Relaxed crystal structures

YbRh2Ge2 (I4/mmm), relaxed in r2SCAN:
{"group": "I4/mmm", "cell": {"a": 4.118, "c": 10.319}, "sites": [["Yb", "2a", 0, 0, 0], ["Rh", "4d", 0, 0.5, 0.25], ["Ge", "4e", 0, 0, 0.3761]]}

CaCo2Ge2 (I4/mmm), relaxed in PBE:
{"group": "I4/mmm", "cell": {"a": 3.97, "c": 10.381}, "sites": [["Ca", "2a", 0, 0, 0], ["Co", "4d", 0, 0.5, 0.25], ["Ge", "4e", 0, 0, 0.3684]]}

YAl2Ge2 (P-3m1), relaxed in PBE:
{"group": "P-3m1", "cell": {"a": 4.288, "c": 6.618}, "sites": [["Y", "1a", 0, 0, 0], ["Al", "2d", "1/3", "2/3", 0.6464], ["Ge", "2d", "1/3", "2/3", 0.2581]]}

BaRh2Ge2 (I4/mmm), relaxed in PBE:
{"group": "I4/mmm", "cell": {"a": 4.225, "c": 12.094}, "sites": [["Ba", "2a", 0, 0, 0], ["Rh", "4d", 0, 0.5, 0.25], ["Ge", "4e", 0, 0, 0.3538]]}

KPt2Ge2 (I4/mmm), relaxed in PBE:
{"group": "I4/mmm", "cell": {"a": 4.208, "c": 13.137}, "sites": [["K", "2a", 0, 0, 0], ["Pt", "4d", 0, 0.5, 0.25], ["Ge", "4e", 0, 0, 0.3556]]}

RaRh2Ge2 (I4/mmm), relaxed in r2SCAN:
{"group": "I4/mmm", "cell": {"a": 4.194, "c": 12.796}, "sites": [["Ra", "2a", 0, 0, 0], ["Rh", "4d", 0, 0.5, 0.25], ["Ge", "4e", 0, 0, 0.3462]]}
